Relaxed surfaces of InAsTe3 (P21/m)

Miller indices refer to the conventional cell with roughly a = 7.1 Å, b = 4.2 Å, c = 10.6 Å, beta = 90.6°. A slab's termination, or an adsorbate's site, needn't be the most stable one. Unless it was free, the lattice is the bulk crystal's, which may come from another functional.

A (001) slab (2 As, 2 In and 6 Te atoms), relaxed in r2SCAN:
10
Lattice="4.181 0 0 0 7.1129 0 0 0 21.4008" pbc="T T F"
Te 1.045 3.181 7.172
Te 3.136 6.647 7.194
As 3.136 4.352 8.586
In 1.045 0.714 8.914
Te 3.136 1.881 10.736
Te 1.045 5.388 10.665
In 3.136 6.555 12.487
As 1.045 2.918 12.815
Te 1.045 0.623 14.207
Te 3.136 4.088 14.229
